Relaxed structures from a DFT study of the reaction H* + H* → H2(g) (recombinative desorption; both atoms leave one Ge atom) with both atoms from the first of two neighbouring top atoms that aren't dimerised (GeH-H and SnH-H) on H-covered Ge(001)-2×1

They can include metastable forms and reference structures, such as a clean host or a free molecule. Learned potentials proposed many of the starting structures, and made any amorphous part.

A slab (Ge111H50Sn), relaxed in r2SCAN+rVV10 with the first 64 atoms held:
162
Lattice="16.001 0 0 0 16.001 0 0 0 27.5" pbc="T T F"
H 2 0.829 6
H 6 0.829 6
H 10.001 0.829 6
H 14.001 0.829 6
H 2 3.171 6
H 6 3.171 6
H 10.001 3.171 6
H 14.001 3.171 6
H 2 4.829 6
H 6 4.829 6
H 10.001 4.829 6
H 14.001 4.829 6
H 2 7.171 6
H 6 7.171 6
H 10.001 7.171 6
H 14.001 7.171 6
H 2 8.83 6
H 6 8.83 6
H 10.001 8.83 6
H 14.001 8.83 6
H 2 11.172 6
H 6 11.172 6
H 10.001 11.172 6
H 14.001 11.172 6
H 2 12.83 6
H 6 12.83 6
H 10.001 12.83 6
H 14.001 12.83 6
H 2 15.172 6
H 6 15.172 6
H 10.001 15.172 6
H 14.001 15.172 6
Ge 2 2 7
Ge 6 2 7
Ge 10.001 2 7
Ge 14.001 2 7
Ge 2 6 7
Ge 6 6 7
Ge 10.001 6 7
Ge 14.001 6 7
Ge 2 10.001 7
Ge 6 10.001 7
Ge 10.001 10.001 7
Ge 14.001 10.001 7
Ge 2 14.001 7
Ge 6 14.001 7
Ge 10.001 14.001 7
Ge 14.001 14.001 7
Ge 0 2 8.414
Ge 4 2 8.414
Ge 8.001 2 8.414
Ge 12.001 2 8.414
Ge 0 6 8.414
Ge 4 6 8.414
Ge 8.001 6 8.414
Ge 12.001 6 8.414
Ge 0 10.001 8.414
Ge 4 10.001 8.414
Ge 8.001 10.001 8.414
Ge 12.001 10.001 8.414
Ge 0 14.001 8.414
Ge 4 14.001 8.414
Ge 8.001 14.001 8.414
Ge 12.001 14.001 8.414
Ge 4.03 0 9.821
Ge 7.964 0 9.819
Ge 12.033 0 9.821
Ge 15.969 0 9.822
Ge 4.025 3.996 9.813
Ge 7.982 4.005 9.831
Ge 12.019 4.005 9.832
Ge 15.977 3.995 9.812
Ge 4.031 8 9.821
Ge 7.968 8.001 9.827
Ge 12.039 8 9.825
Ge 15.968 8.001 9.825
Ge 4.025 12.005 9.813
Ge 7.983 11.997 9.831
Ge 12.019 11.996 9.832
Ge 15.977 12.006 9.812
Ge 1.999 0 11.148
Ge 9.996 0 11.139
Ge 2 3.999 11.146
Ge 2 8 11.148
Ge 2 12.002 11.146
Ge 9.999 4.039 11.2
Ge 10.007 8.001 11.152
Ge 10 11.962 11.2
Ge 5.997 0 11.319
Ge 14.001 0 11.321
Ge 5.992 3.984 11.294
Ge 14.012 3.982 11.294
Ge 5.997 8.001 11.322
Ge 14.002 8 11.332
Ge 5.992 12.017 11.293
Ge 14.012 12.018 11.294
Ge 1.998 2 12.51
Ge 9.995 1.999 12.509
Ge 2.001 5.998 12.509
Ge 2.001 10.002 12.509
Ge 1.998 14.001 12.51
Ge 9.995 14.002 12.509
Ge 10.005 6.062 12.59
Ge 10.004 9.939 12.59
Ge 5.989 5.968 12.746
Ge 5.989 10.034 12.746
Ge 5.995 2 12.777
Ge 14.001 1.999 12.78
Ge 14.017 5.961 12.753
Ge 14.017 10.039 12.753
Ge 5.995 14.002 12.777
Ge 14.001 14.002 12.78
Ge 0.117 2.001 14.072
Ge 3.88 2 14.069
Ge 8.113 1.998 14.067
Ge 11.877 1.98 14.064
Ge 11.938 5.932 14.086
Ge 0.118 5.996 14.066
Ge 3.889 5.994 14.058
Ge 8.066 5.992 14.08
Ge 0.118 10.004 14.065
Ge 3.889 10.007 14.058
Ge 8.065 10.01 14.079
Ge 11.938 10.069 14.087
Ge 0.117 14 14.072
Ge 3.88 14 14.069
Ge 8.113 14.005 14.067
Ge 11.877 14.021 14.064
Ge 0.752 0 15.331
Ge 3.247 0 15.33
Ge 8.746 0 15.334
Ge 11.241 0 15.335
Ge 0.755 4.001 15.331
Ge 3.25 4.002 15.328
Ge 8.742 3.994 15.335
Ge 11.241 3.957 15.334
Ge 0.764 8 15.317
Ge 3.259 8 15.309
Ge 0.755 11.999 15.331
Ge 3.25 11.999 15.329
Ge 8.741 12.007 15.335
Ge 11.24 12.043 15.335
Ge 7.872 8.001 15.445
Sn 12.176 8 15.653
H 6.454 8.001 16.038
H 13.79 7.999 16.254
H 8.854 8.002 16.619
H 0.217 -0.001 16.773
H 3.784 0.001 16.772
H 8.208 0 16.775
H 11.782 0 16.774
H 0.219 4.001 16.774
H 3.79 4.003 16.769
H 8.213 3.983 16.78
H 11.774 3.962 16.777
H 0.257 8 16.768
H 3.788 8.001 16.753
H 0.218 11.998 16.773
H 3.789 11.999 16.77
H 8.212 12.017 16.779
H 11.773 12.04 16.778
H 11.134 7.998 17.013

A slab (Ge111H48Sn), relaxed in r2SCAN+rVV10 with the first 64 atoms held:
160
Lattice="16.001 0 0 0 16.001 0 0 0 27.5" pbc="T T F"
H 2 0.829 6
H 6 0.829 6
H 10.001 0.829 6
H 14.001 0.829 6
H 2 3.171 6
H 6 3.171 6
H 10.001 3.171 6
H 14.001 3.171 6
H 2 4.829 6
H 6 4.829 6
H 10.001 4.829 6
H 14.001 4.829 6
H 2 7.171 6
H 6 7.171 6
H 10.001 7.171 6
H 14.001 7.171 6
H 2 8.83 6
H 6 8.83 6
H 10.001 8.83 6
H 14.001 8.83 6
H 2 11.172 6
H 6 11.172 6
H 10.001 11.172 6
H 14.001 11.172 6
H 2 12.83 6
H 6 12.83 6
H 10.001 12.83 6
H 14.001 12.83 6
H 2 15.172 6
H 6 15.172 6
H 10.001 15.172 6
H 14.001 15.172 6
Ge 2 2 7
Ge 6 2 7
Ge 10.001 2 7
Ge 14.001 2 7
Ge 2 6 7
Ge 6 6 7
Ge 10.001 6 7
Ge 14.001 6 7
Ge 2 10.001 7
Ge 6 10.001 7
Ge 10.001 10.001 7
Ge 14.001 10.001 7
Ge 2 14.001 7
Ge 6 14.001 7
Ge 10.001 14.001 7
Ge 14.001 14.001 7
Ge 0 2 8.414
Ge 4 2 8.414
Ge 8.001 2 8.414
Ge 12.001 2 8.414
Ge 0 6 8.414
Ge 4 6 8.414
Ge 8.001 6 8.414
Ge 12.001 6 8.414
Ge 0 10.001 8.414
Ge 4 10.001 8.414
Ge 8.001 10.001 8.414
Ge 12.001 10.001 8.414
Ge 0 14.001 8.414
Ge 4 14.001 8.414
Ge 8.001 14.001 8.414
Ge 12.001 14.001 8.414
Ge 4.029 0 9.82
Ge 7.962 0 9.818
Ge 12.029 0 9.822
Ge 15.968 0 9.823
Ge 4.034 3.999 9.82
Ge 7.971 4.002 9.825
Ge 12.02 4.003 9.829
Ge 15.977 3.997 9.816
Ge 4.038 8 9.822
Ge 7.97 8.001 9.828
Ge 12.034 8 9.819
Ge 15.974 8.001 9.824
Ge 4.034 12.001 9.82
Ge 7.971 11.999 9.825
Ge 12.02 11.998 9.829
Ge 15.976 12.003 9.817
Ge 1.999 0 11.148
Ge 9.992 0 11.14
Ge 2.003 3.998 11.146
Ge 2.006 8.001 11.147
Ge 2.003 12.003 11.147
Ge 9.992 4.02 11.175
Ge 10.011 8.001 11.153
Ge 9.992 11.981 11.175
Ge 5.995 0 11.317
Ge 13.999 0 11.32
Ge 5.999 4 11.317
Ge 14.006 3.982 11.302
Ge 6 8.001 11.328
Ge 13.998 8 11.319
Ge 6 12.001 11.316
Ge 14.006 12.018 11.302
Ge 1.999 1.999 12.511
Ge 9.988 1.997 12.507
Ge 2.01 5.999 12.508
Ge 2.01 10.002 12.508
Ge 1.999 14.001 12.511
Ge 9.988 14.004 12.507
Ge 9.976 6.033 12.553
Ge 9.977 9.97 12.553
Ge 5.998 1.999 12.776
Ge 13.998 1.997 12.785
Ge 6.022 5.992 12.782
Ge 14.029 5.979 12.755
Ge 6.022 10.01 12.782
Ge 14.029 10.022 12.756
Ge 5.998 14.002 12.776
Ge 13.998 14.004 12.785
Ge 11.913 5.873 14.04
Ge 11.913 10.129 14.041
Ge 0.118 1.999 14.072
Ge 3.883 1.999 14.068
Ge 8.11 2.005 14.071
Ge 11.871 1.974 14.062
Ge 0.13 5.994 14.067
Ge 3.896 5.997 14.061
Ge 8.103 6.1 14.13
Ge 8.104 9.902 14.13
Ge 0.129 10.007 14.068
Ge 3.896 10.004 14.061
Ge 0.118 14.002 14.072
Ge 3.883 14.001 14.068
Ge 8.11 13.997 14.071
Ge 11.87 14.027 14.062
Ge 0.754 0 15.333
Ge 3.249 0 15.33
Ge 8.737 0.001 15.332
Ge 11.231 0 15.335
Ge 11.213 3.938 15.338
Ge 0.76 3.997 15.333
Ge 3.255 4.002 15.328
Ge 8.716 4.026 15.313
Ge 0.76 8 15.322
Ge 3.26 8 15.319
Ge 0.76 12.004 15.333
Ge 3.255 11.999 15.329
Ge 8.715 11.975 15.313
Ge 11.212 12.064 15.339
Sn 11.619 8.001 15.502
Ge 8.079 8.001 15.77
H 9.806 8.003 16.034
H 0.218 -0.001 16.775
H 3.784 0 16.773
H 8.205 0 16.776
H 11.779 0.001 16.772
H 0.22 4.004 16.773
H 3.79 4.001 16.77
H 8.215 3.983 16.769
H 11.777 3.974 16.769
H 0.223 8 16.765
H 3.786 8.001 16.765
H 0.22 11.996 16.774
H 3.79 12.001 16.771
H 8.215 12.017 16.769
H 11.775 12.03 16.77
H 12.235 8.001 17.113
